Relaxed point defects in HfZr5N3 (Cmmm)

Each is one defect in a periodic cell, named by the atoms that it adds and removes. Nearby atoms may have rearranged, and its site needn't be the most stable one. Unless it was free, the lattice is the bulk crystal's, which may come from another functional.

One interstitial Ne atom (Hf8N24NeZr40), relaxed in r2SCAN with the lattice free:
73
Lattice="7.6787 -0.1247 -6.5788 15.3587 -0.2487 0.0016 11.7026 -11.66 -16.4484" pbc="T T T"
Zr 28.62 -11.814 -21.405
Zr 20.943 -11.686 -21.402
Zr 31 -10.425 -19.763
Zr 23.357 -10.318 -19.763
Hf 26.888 -9.66 -19.759
Hf 19.184 -9.545 -19.755
N 23.203 -11.831 -18.112
Zr 28.625 -11.799 -18.111
Zr 20.932 -11.672 -18.118
Zr 23.319 -10.292 -16.467
Zr 15.68 -10.202 -16.471
Hf 26.864 -9.669 -16.474
Hf 19.208 -9.534 -16.47
N 23.13 -8.026 -16.472
N 15.444 -7.901 -16.441
Zr 13.897 -8.307 -14.828
Zr 21.589 -8.132 -14.824
N 26.987 -8.11 -14.825
N 19.304 -8.022 -14.825
Zr 24.703 -7.95 -14.824
Zr 17.031 -7.836 -14.826
N 23.133 -8.031 -13.177
N 15.442 -7.895 -13.213
Zr 19.378 -6.421 -13.189
Zr 23.047 -5.757 -13.187
Zr 11.608 -6.326 -13.105
Zr 15.456 -5.598 -13.102
N 19.288 -8.015 -11.551
N 23.134 -4.164 -11.551
Zr 21.585 -8.121 -11.524
Zr 13.906 -7.989 -11.547
N 11.61 -7.888 -11.52
Zr 17.011 -7.842 -11.541
Zr 9.331 -7.719 -11.534
Zr 25.412 -4.332 -11.537
Zr 17.733 -4.209 -11.53
Zr 20.838 -4.064 -11.523
N 15.456 -4.037 -11.519
Zr 13.159 -3.931 -11.547
Zr 19.289 -6.453 -9.967
Zr 23.135 -5.725 -9.967
Zr 11.697 -6.295 -9.884
Zr 15.366 -5.631 -9.882
N 19.3 -4.155 -9.86
N 11.61 -4.022 -9.894
Ne 5.865 -5.843 -8.242
Zr 17.713 -4.216 -8.245
Zr 10.04 -4.102 -8.246
N 15.439 -4.03 -8.245
N 7.756 -3.941 -8.246
Zr 13.154 -3.921 -8.247
Zr 20.845 -3.75 -8.244
N 19.299 -4.15 -6.629
N 11.613 -4.027 -6.598
Hf 15.535 -2.517 -6.601
Hf 7.879 -2.382 -6.597
Zr 19.065 -1.851 -6.6
Zr 11.425 -1.76 -6.604
Zr 13.812 -0.38 -4.953
Zr 6.118 -0.253 -4.959
N 19.198 -0.318 -4.953
N 11.541 -0.221 -4.959
Hf 15.559 -2.507 -3.316
Hf 7.856 -2.392 -3.312
Zr 11.387 -1.734 -3.308
Zr 3.744 -1.627 -3.308
N 15.367 -0.26 -3.305
N 7.674 -0.132 -3.318
Zr 13.8 -0.367 -1.668
Zr 6.124 -0.238 -1.665
N 3.843 -0.075 -1.669
N 15.36 -0.258 -0.021
N 7.681 -0.134 -0.022
